Relaxed crystal structures

Li3Mn4O8 (C2/m), relaxed in r2SCAN+U:
{"group": "C2/m", "cell": {"a": 10.433, "b": 5.651, "c": 5.832, "beta": 122.74}, "sites": [["Li", "2a", 0, 0, 0], ["Li", "4f", 0.25, 0.25, 0.5], ["Mn", "2c", 0, 0, 0.5], ["Mn", "2d", 0, 0.5, 0.5], ["Mn", "4e", 0.25, 0.25, 0], ["O", "4i", 0.2205, 0, 0.7415], ["O", "4i", 0.2436, 0, 0.2148], ["O", "8j", 0.0076, 0.2447, 0.2877]]}

LiMnO(SO4) (P-1), relaxed in r2SCAN+U:
{"group": "P-1", "cell": {"a": 5.162, "b": 5.527, "c": 6.787, "alpha": 104.48, "beta": 107.46, "gamma": 99.68}, "sites": [["Li", "2i", 0.262, 0.6595, 0.7706], ["Mn", "1a", 0, 0, 0], ["Mn", "1b", 0, 0, 0.5], ["S", "2i", 0.3298, 0.639, 0.2611], ["O", "2i", 0.6058, 0.7731, 0.4337], ["O", "2i", 0.1095, 0.6367, 0.3603], ["O", "2i", 0.3384, 0.3722, 0.158], ["O", "2i", 0.2662, 0.7688, 0.0917], ["O", "2i", 0.1135, 0.9464, 0.7647]]}

Li2Mn2(SO4)3 (Fmm2), relaxed in r2SCAN+U:
{"group": "Fmm2", "cell": {"a": 5.547, "b": 19.544, "c": 8.036}, "sites": [["Li", "8b", 0.25, 0.25, 0.423], ["Mn", "8c", 0, 0.0856, 0.0255], ["S", "4a", 0, 0, 0.3813], ["S", "8c", 0, 0.163, 0.6678], ["O", "8c", 0, 0.0624, 0.2799], ["O", "8d", 0.2213, 0, 0.4885], ["O", "8c", 0, 0.0998, 0.7644], ["O", "8c", 0, 0.2235, 0.7782], ["O", "16e", 0.2827, 0.1665, 0.0588]]}

Mn2(SO4)3 (C2), relaxed in r2SCAN+U:
{"group": "C2", "cell": {"a": 5.459, "b": 7.752, "c": 9.907, "beta": 101.07}, "sites": [["Mn", "4c", 0.1211, 0.0255, 0.186], ["S", "2a", 0, 0.3707, 0], ["S", "4c", 0.175, 0.6671, 0.3275], ["O", "4c", 0.0789, 0.2654, 0.1241], ["O", "4c", 0.2135, 0.4827, 0.9832], ["O", "4c", 0.1169, 0.7859, 0.2013], ["O", "4c", 0.2351, 0.7602, 0.4524], ["O", "4c", 0.4554, 0.0535, 0.3143], ["O", "4c", 0.8868, 0.0538, 0.303]]}
